Relaxed structures from a DFT study of interstitial O at the perfect screw dislocation in Si (Fd-3m)

They can include metastable forms and reference structures, such as a clean host or a free molecule. Learned potentials proposed many of the starting structures, and made any amorphous part.

The defect in the dipole's cell (OSi576), relaxed in r2SCAN:
577
Lattice="20.3435 -18.8596 1.9249 19.8426 18.8596 -1.9245 0 0 15.3992" pbc="T T T"
Si 28.891 9.83 -0.961
Si 13.287 8.956 -0.684
Si 26.653 9.098 -0.736
Si 13.282 6.602 -0.623
Si 24.409 13.018 -0.576
Si 17.766 5.877 -0.458
Si 24.44 5.937 -0.534
Si 19.974 9.042 -0.492
Si 15.505 9.769 -0.549
Si 22.195 9.849 -0.536
Si 15.503 12.127 -0.516
Si 22.187 12.208 -0.484
Si 19.983 6.685 -0.449
Si 17.72 12.933 -0.442
Si 17.794 3.523 -0.319
Si 17.698 15.289 -0.312
Si 19.908 16.106 -0.291
Si 13.572 -0.45 0.049
Si 15.738 0.365 -0.027
Si 39.054 0.386 0.009
Si 19.846 18.458 -0.046
Si 26.603 -0.474 0.051
Si 5.593 0.442 0.079
Si 24.622 -3.548 0.408
Si 13.506 -2.807 0.359
Si 28.781 0.157 0.423
Si 5.484 2.785 0.357
Si 34.502 3.466 0.375
Si 32.271 2.651 0.47
Si 11.32 -3.695 0.642
Si 26.841 -2.778 0.563
Si 7.717 3.505 0.608
Si 11.308 -6.012 0.716
Si 7.71 5.879 0.705
Si 29.144 -6.686 0.85
Si 30.021 6.707 0.845
Si 29.144 -9.048 0.924
Si 30.024 9.059 0.921
Si 9.055 -6.673 1.04
Si 9.927 9.007 0.977
Si 9.926 6.645 1.053
Si 31.367 -5.941 1.206
Si 27.735 3.758 1.233
Si 27.757 6.068 1.182
Si 12.166 9.74 1.202
Si 25.542 9.865 1.239
Si 31.365 -3.576 1.313
Si 14.412 5.841 1.349
Si 25.542 12.227 1.3
Si 6.761 -2.66 1.377
Si 12.206 2.677 1.351
Si 16.634 6.645 1.442
Si 23.325 6.713 1.404
Si 16.627 9.001 1.393
Si 23.318 9.071 1.373
Si 18.847 9.808 1.433
Si 14.381 12.907 1.398
Si 4.541 -3.48 1.499
Si 33.582 -2.807 1.537
Si 25.573 2.799 1.513
Si 14.428 3.484 1.494
Si 21.106 5.906 1.482
Si 18.837 12.163 1.477
Si 21.054 12.971 1.465
Si 10.285 -0.546 1.602
Si 18.92 2.737 1.64
Si 21.131 3.55 1.615
Si 21.025 15.325 1.605
Si 33.465 -0.458 1.815
Si 23.334 -0.378 1.935
Si 2.193 0.418 1.905
Si 12.406 0.355 1.884
Si 18.993 0.387 1.908
Si 25.5 0.431 1.87
Si 35.69 0.359 1.912
Si 16.786 -0.429 1.956
Si 6.673 -0.337 2.026
Si 19.151 -16.121 2.176
Si 21.363 -15.306 2.199
Si 21.279 -3.54 2.214
Si 16.836 -2.781 2.187
Si 21.344 -12.952 2.331
Si 19.088 -6.7 2.34
Si 14.623 -3.582 2.29
Si 23.49 -2.726 2.265
Si 35.643 2.706 2.252
Si 4.358 3.574 2.283
Si 16.879 -12.221 2.37
Si 23.563 -12.152 2.408
Si 16.874 -9.86 2.421
Si 23.562 -9.796 2.442
Si 19.096 -9.057 2.381
Si 14.636 -5.934 2.419
Si 21.306 -5.896 2.352
Si 14.654 -13.024 2.455
Si 25.787 -6.64 2.522
Si 10.154 -2.768 2.51
Si 31.145 3.471 2.53
Si 12.42 -9.071 2.62
Si 25.783 -8.993 2.582
Si 12.42 -6.726 2.629
Si 28.035 -3.519 2.608
Si 28.027 -5.883 2.715
Si 8.813 2.867 2.655
Si 31.147 5.842 2.683
Si 28.783 0.486 2.875
Si 8.708 0.562 2.931
Si 28.891 9.846 2.901
Si 7.934 -5.858 3.034
Si 28.9 2.826 3.024
Si 11.06 5.844 3.046
Si 32.516 -6.774 3.124
Si 26.656 9.102 3.149
Si 7.945 -3.491 3.153
Si 30.246 -2.787 3.242
Si 11.062 3.479 3.184
Si 13.287 6.625 3.235
Si 26.654 6.751 3.165
Si 13.282 8.985 3.174
Si 24.44 5.935 3.325
Si 15.505 9.778 3.302
Si 22.191 9.842 3.312
Si 15.497 12.135 3.336
Si 24.405 13.007 3.264
Si 24.462 3.575 3.446
Si 17.759 5.869 3.389
Si 19.978 6.678 3.397
Si 19.971 9.035 3.356
Si 22.185 12.199 3.363
Si 17.715 12.941 3.41
Si 34.711 -3.594 3.453
Si 3.391 -2.713 3.482
Si 15.568 2.696 3.475
Si 17.784 3.512 3.526
Si 17.69 15.298 3.543
Si 36.922 -2.785 3.554
Si 22.249 2.768 3.562
Si 19.901 16.11 3.564
Si 3.237 -0.374 3.82
Si 26.744 -0.363 3.759
Si 36.87 -0.431 3.784
Si 15.61 0.355 3.831
Si 22.286 0.417 3.844
Si 39.076 0.386 3.834
Si 19.825 18.46 3.83
Si 13.383 -0.457 3.931
Si 20.099 -0.403 3.866
Si 5.403 0.438 3.898
Si 32.489 0.352 3.865
Si 22.49 -16.093 4.098
Si 18.021 -15.345 4.132
Si 17.952 -3.569 4.128
Si 20.163 -2.755 4.11
Si 13.492 -2.799 4.208
Si 30.383 -0.57 4.192
Si 5.471 2.795 4.208
Si 34.512 3.488 4.241
Si 18.004 -12.988 4.273
Si 24.686 -12.934 4.335
Si 20.224 -12.181 4.265
Si 20.219 -9.824 4.308
Si 15.754 -6.725 4.331
Si 22.435 -6.664 4.302
Si 17.972 -5.924 4.258
Si 24.63 -3.5 4.254
Si 13.534 -12.243 4.427
Si 15.755 -9.083 4.362
Si 22.441 -9.022 4.352
Si 24.657 -5.86 4.402
Si 26.848 -2.688 4.383
Si 32.29 2.68 4.372
Si 26.909 -12.156 4.508
Si 13.536 -9.887 4.496
Si 26.91 -9.802 4.523
Si 11.259 -3.518 4.458
Si 7.657 3.683 4.495
Si 11.266 -5.89 4.554
Si 7.67 6.001 4.571
Si 29.149 -6.698 4.704
Si 30.018 6.651 4.676
Si 29.141 -9.055 4.773
Si 9.932 9.017 4.828
Si 30.018 9.017 4.758
Si 9.05 -6.653 4.902
Si 9.923 6.66 4.898
Si 31.402 -6.036 5.028
Si 27.805 5.875 5.017
Si 31.412 -3.716 5.107
Si 27.817 3.49 5.089
Si 12.162 9.766 5.073
Si 25.525 9.89 5.09
Si 6.77 -2.691 5.197
Si 12.216 2.647 5.228
Si 14.414 5.822 5.195
Si 16.628 8.998 5.24
Si 23.312 9.07 5.223
Si 25.527 12.241 5.156
Si 4.548 -3.496 5.337
Si 14.438 3.463 5.347
Si 21.098 5.908 5.332
Si 16.634 6.638 5.291
Si 23.315 6.712 5.254
Si 18.849 9.806 5.281
Si 18.842 12.164 5.322
Si 14.381 12.912 5.258
Si 21.061 12.974 5.312
Si 33.594 -2.815 5.383
Si 25.583 2.781 5.375
Si 8.689 0.531 5.451
Si 18.91 2.737 5.485
Si 21.121 3.553 5.462
Si 21.036 15.331 5.45
Si 33.661 -0.455 5.696
Si 6.569 -0.369 5.731
Si 18.967 0.385 5.737
Si 25.677 0.438 5.689
Si 16.779 -0.435 5.761
Si 23.455 -0.376 5.776
Si 2.189 0.418 5.804
Si 35.825 0.361 5.769
Si 12.303 0.324 5.878
Si 19.158 -16.124 6.019
Si 21.371 -15.313 6.043
Si 16.826 -2.785 6.028
Si 14.615 -3.593 6.134
Si 21.288 -3.532 6.069
Si 23.503 -2.72 6.124
Si 35.67 2.703 6.097
Si 4.354 3.574 6.138
Si 21.351 -12.958 6.178
Si 16.88 -12.211 6.221
Si 19.098 -9.051 6.232
Si 19.092 -6.695 6.193
Si 21.312 -5.889 6.204
Si 14.658 -13.014 6.316
Si 23.571 -12.157 6.257
Si 16.876 -9.854 6.273
Si 23.564 -9.801 6.29
Si 14.631 -5.947 6.259
Si 12.406 -9.087 6.439
Si 25.792 -9.021 6.425
Si 12.407 -6.729 6.429
Si 25.785 -6.66 6.364
Si 28.009 -3.513 6.423
Si 8.822 2.752 6.361
Si 31.121 3.482 6.418
Si 10.164 -2.877 6.504
Si 31.134 5.853 6.544
Si 28.011 -5.879 6.555
Si 30.368 -0.598 6.692
Si 28.889 9.82 6.736
Si 10.268 -0.573 6.781
Si 7.915 -5.851 6.893
Si 11.044 5.839 6.888
Si 26.656 6.723 6.944
Si 32.505 -6.739 7.013
Si 7.915 -3.488 7.032
Si 30.259 -2.905 6.953
Si 28.914 2.747 7.049
Si 11.03 3.473 7.005
Si 13.29 8.949 7.009
Si 26.656 9.076 6.957
Si 13.283 6.597 7.074
Si 15.505 9.768 7.15
Si 24.405 13.026 7.122
Si 17.765 5.876 7.241
Si 24.44 5.928 7.166
Si 19.972 9.041 7.208
Si 22.193 9.848 7.164
Si 15.505 12.127 7.183
Si 22.186 12.207 7.216
Si 34.705 -3.592 7.31
Si 3.409 -2.712 7.322
Si 15.585 2.703 7.335
Si 24.454 3.572 7.294
Si 19.983 6.685 7.251
Si 17.721 12.933 7.257
Si 36.915 -2.783 7.415
Si 22.241 2.767 7.402
Si 17.795 3.522 7.382
Si 17.698 15.288 7.388
Si 19.908 16.107 7.408
Si 32.399 0.318 7.575
Si 22.284 0.413 7.647
Si 3.365 -0.371 7.677
Si 20.08 -0.403 7.692
Si 26.67 -0.376 7.729
Si 36.864 -0.432 7.687
Si 15.737 0.363 7.675
Si 39.054 0.387 7.71
Si 19.845 18.458 7.655
Si 13.571 -0.451 7.75
Si 5.591 0.443 7.779
Si 22.484 -16.089 7.957
Si 18.037 -15.338 7.978
Si 17.943 -3.564 7.975
Si 20.155 -2.754 7.956
Si 28.79 0.53 8.003
Si 18.011 -12.984 8.119
Si 20.229 -12.179 8.11
Si 17.965 -5.92 8.106
Si 24.645 -3.508 8.105
Si 13.505 -2.81 8.059
Si 5.483 2.786 8.056
Si 34.524 3.474 8.08
Si 24.688 -12.931 8.194
Si 20.222 -9.823 8.155
Si 15.75 -9.08 8.212
Si 22.443 -9.021 8.199
Si 15.746 -6.723 8.182
Si 22.437 -6.665 8.151
Si 24.661 -5.867 8.248
Si 32.306 2.651 8.194
Si 13.523 -12.227 8.28
Si 13.522 -9.862 8.344
Si 11.319 -3.698 8.341
Si 26.867 -2.703 8.254
Si 7.716 3.505 8.307
Si 26.904 -12.134 8.406
Si 26.908 -9.784 8.4
Si 11.306 -6.017 8.415
Si 7.71 5.878 8.403
Si 29.146 -6.681 8.546
Si 30.014 6.68 8.533
Si 29.145 -9.044 8.622
Si 30.021 9.039 8.612
Si 9.053 -6.68 8.739
Si 9.927 9.005 8.673
Si 9.926 6.644 8.751
Si 31.363 -5.919 8.893
Si 27.752 3.683 8.913
Si 27.764 6.008 8.857
Si 12.168 9.735 8.889
Si 25.539 9.871 8.921
Si 31.355 -3.545 8.994
Si 14.412 5.84 9.048
Si 25.54 12.231 8.99
Si 6.76 -2.657 9.076
Si 12.206 2.677 9.05
Si 16.634 6.644 9.141
Si 23.326 6.709 9.103
Si 16.627 9 9.092
Si 23.319 9.068 9.07
Si 18.846 9.807 9.133
Si 14.38 12.905 9.096
Si 4.539 -3.474 9.198
Si 33.58 -2.802 9.239
Si 25.569 2.793 9.226
Si 14.428 3.483 9.194
Si 21.106 5.906 9.182
Si 18.837 12.163 9.177
Si 21.054 12.971 9.164
Si 10.285 -0.545 9.301
Si 18.92 2.736 9.34
Si 21.132 3.549 9.316
Si 21.025 15.325 9.305
Si 33.462 -0.455 9.53
Si 23.338 -0.382 9.628
Si 2.192 0.419 9.605
Si 12.405 0.355 9.584
Si 18.992 0.386 9.611
Si 25.503 0.435 9.558
Si 35.689 0.361 9.617
Si 16.785 -0.431 9.658
Si 6.673 -0.334 9.726
Si 19.155 -16.12 9.874
Si 21.366 -15.305 9.897
Si 21.281 -3.54 9.914
Si 16.834 -2.783 9.887
Si 21.346 -12.95 10.029
Si 19.089 -6.699 10.038
Si 14.621 -3.585 9.989
Si 23.492 -2.725 9.965
Si 35.657 2.708 9.954
Si 4.357 3.573 9.982
Si 16.881 -12.217 10.067
Si 23.565 -12.15 10.106
Si 16.875 -9.859 10.119
Si 23.565 -9.792 10.14
Si 19.097 -9.055 10.079
Si 14.632 -5.94 10.117
Si 21.308 -5.894 10.051
Si 14.657 -13.021 10.155
Si 25.79 -6.634 10.219
Si 10.154 -2.768 10.208
Si 31.157 3.498 10.23
Si 12.413 -9.083 10.316
Si 25.785 -8.989 10.28
Si 12.417 -6.735 10.326
Si 28.042 -3.508 10.295
Si 28.028 -5.875 10.409
Si 8.812 2.867 10.355
Si 31.154 5.864 10.382
Si 28.807 0.56 10.541
Si 8.708 0.562 10.63
Si 28.892 9.849 10.588
Si 7.933 -5.857 10.729
Si 11.06 5.845 10.745
Si 32.519 -6.782 10.801
Si 7.945 -3.49 10.85
Si 28.911 2.88 10.753
Si 26.647 6.769 10.819
Si 26.654 9.114 10.823
Si 30.25 -2.788 10.936
Si 11.062 3.48 10.883
Si 13.286 6.627 10.933
Si 13.281 8.987 10.87
Si 24.444 5.935 11.026
Si 15.505 9.777 11.001
Si 22.192 9.842 11.01
Si 15.497 12.134 11.034
Si 24.406 13.006 10.96
Si 17.759 5.869 11.089
Si 19.979 6.679 11.096
Si 19.971 9.035 11.055
Si 22.186 12.2 11.062
Si 17.714 12.941 11.109
Si 34.711 -3.597 11.151
Si 3.39 -2.712 11.181
Si 15.568 2.697 11.175
Si 17.784 3.513 11.226
Si 24.465 3.574 11.156
Si 17.689 15.297 11.242
Si 36.922 -2.787 11.253
Si 22.252 2.77 11.263
Si 19.901 16.109 11.264
Si 26.773 -0.346 11.43
Si 3.236 -0.373 11.52
Si 36.867 -0.433 11.487
Si 15.609 0.357 11.531
Si 22.301 0.419 11.543
Si 39.074 0.384 11.535
Si 19.826 18.459 11.53
Si 13.383 -0.456 11.631
Si 20.11 -0.4 11.565
Si 5.403 0.439 11.598
Si 32.472 0.363 11.58
Si 22.49 -16.093 11.797
Si 18.031 -15.342 11.832
Si 17.955 -3.566 11.827
Si 20.166 -2.752 11.809
Si 13.492 -2.799 11.907
Si 30.365 -0.58 11.882
Si 5.47 2.796 11.908
Si 34.527 3.5 11.937
Si 18.007 -12.985 11.971
Si 24.684 -12.934 12.034
Si 20.227 -12.179 11.963
Si 20.221 -9.821 12.006
Si 15.757 -6.72 12.029
Si 22.439 -6.66 12
Si 17.975 -5.921 11.956
Si 24.642 -3.492 11.952
Si 13.542 -12.231 12.126
Si 15.759 -9.077 12.06
Si 22.443 -9.019 12.05
Si 24.662 -5.855 12.1
Si 26.864 -2.676 12.075
Si 32.305 2.712 12.066
Si 26.908 -12.158 12.206
Si 13.541 -9.878 12.195
Si 26.909 -9.805 12.22
Si 11.267 -5.889 12.249
Si 11.259 -3.517 12.155
Si 7.656 3.683 12.194
Si 7.669 6.001 12.27
Si 29.148 -6.704 12.397
Si 30.027 6.692 12.37
Si 29.139 -9.059 12.469
Si 9.93 9.017 12.527
Si 30.023 9.047 12.452
Si 9.05 -6.651 12.595
Si 9.923 6.66 12.598
Si 31.411 -6.071 12.708
Si 27.786 3.641 12.73
Si 27.788 5.984 12.691
Si 31.432 -3.765 12.77
Si 12.162 9.763 12.773
Si 25.528 9.888 12.781
Si 6.771 -2.692 12.896
Si 12.216 2.648 12.928
Si 14.412 5.827 12.896
Si 16.628 8.998 12.94
Si 23.313 9.074 12.921
Si 25.528 12.239 12.851
Si 4.548 -3.497 13.035
Si 14.436 3.466 13.047
Si 21.1 5.91 13.031
Si 16.634 6.639 12.991
Si 23.317 6.716 12.952
Si 18.849 9.806 12.981
Si 18.842 12.164 13.022
Si 14.381 12.909 12.956
Si 21.061 12.974 13.011
Si 33.593 -2.821 13.079
Si 25.603 2.794 13.084
Si 21.036 15.331 13.15
Si 8.689 0.532 13.151
Si 18.911 2.739 13.185
Si 21.121 3.555 13.161
Si 33.649 -0.457 13.398
Si 6.569 -0.369 13.431
Si 18.974 0.388 13.435
Si 25.718 0.44 13.385
Si 16.784 -0.431 13.459
Si 23.482 -0.366 13.474
Si 2.19 0.417 13.505
Si 35.816 0.359 13.469
Si 12.303 0.325 13.577
Si 19.159 -16.125 13.721
Si 21.371 -15.316 13.745
Si 16.829 -2.78 13.727
Si 14.618 -3.586 13.833
Si 21.295 -3.528 13.767
Si 23.513 -2.716 13.823
Si 35.665 2.701 13.798
Si 4.354 3.572 13.839
Si 21.349 -12.96 13.878
Si 16.887 -12.204 13.919
Si 19.102 -9.047 13.931
Si 19.095 -6.69 13.891
Si 21.315 -5.886 13.902
Si 14.667 -12.999 14.015
Si 23.569 -12.16 13.956
Si 16.881 -9.846 13.971
Si 23.561 -9.806 13.989
Si 14.636 -5.938 13.958
Si 12.414 -9.069 14.137
Si 25.789 -9.03 14.123
Si 12.412 -6.715 14.126
Si 25.78 -6.671 14.062
Si 28.011 -3.535 14.121
Si 8.821 2.753 14.061
Si 31.196 3.631 14.084
Si 10.164 -2.878 14.203
Si 31.182 5.964 14.244
Si 28.006 -5.896 14.251
Si 30.398 -0.766 14.411
Si 10.268 -0.574 14.48
Si 7.917 -5.853 14.59
Si 30.292 -3.042 14.638
Si 11.043 5.841 14.588
Si 32.506 -6.744 14.712
Si 7.915 -3.489 14.73
Si 28.951 3.143 14.665
Si 11.03 3.475 14.705
Si 26.648 6.754 14.653
Si 34.705 -3.596 15.007
Si 3.411 -2.716 15.022
O 29.035 1.557 15.008
Si 15.584 2.705 15.034
Si 24.453 3.581 14.99
Si 36.914 -2.784 15.114
Si 22.243 2.771 15.1
Si 32.371 0.305 15.268
Si 22.297 0.418 15.344
Si 3.367 -0.373 15.377
Si 20.089 -0.398 15.389
Si 36.864 -0.433 15.383
Si 22.484 -16.09 15.659
Si 18.033 -15.34 15.679
Si 17.95 -3.556 15.673
Si 20.161 -2.748 15.653
Si 18.008 -12.987 15.819
Si 20.226 -12.184 15.81
Si 17.975 -5.909 15.806
Si 24.687 -12.933 15.894
Si 20.217 -9.83 15.855
Si 15.77 -9.054 15.911
Si 22.436 -9.033 15.899
Si 15.757 -6.703 15.881
Si 22.425 -6.681 15.851
Si 24.645 -5.896 15.948
Si 13.565 -12.166 15.979
Si 13.546 -9.817 16.044
Si 26.903 -12.136 16.106
Si 26.906 -9.787 16.1
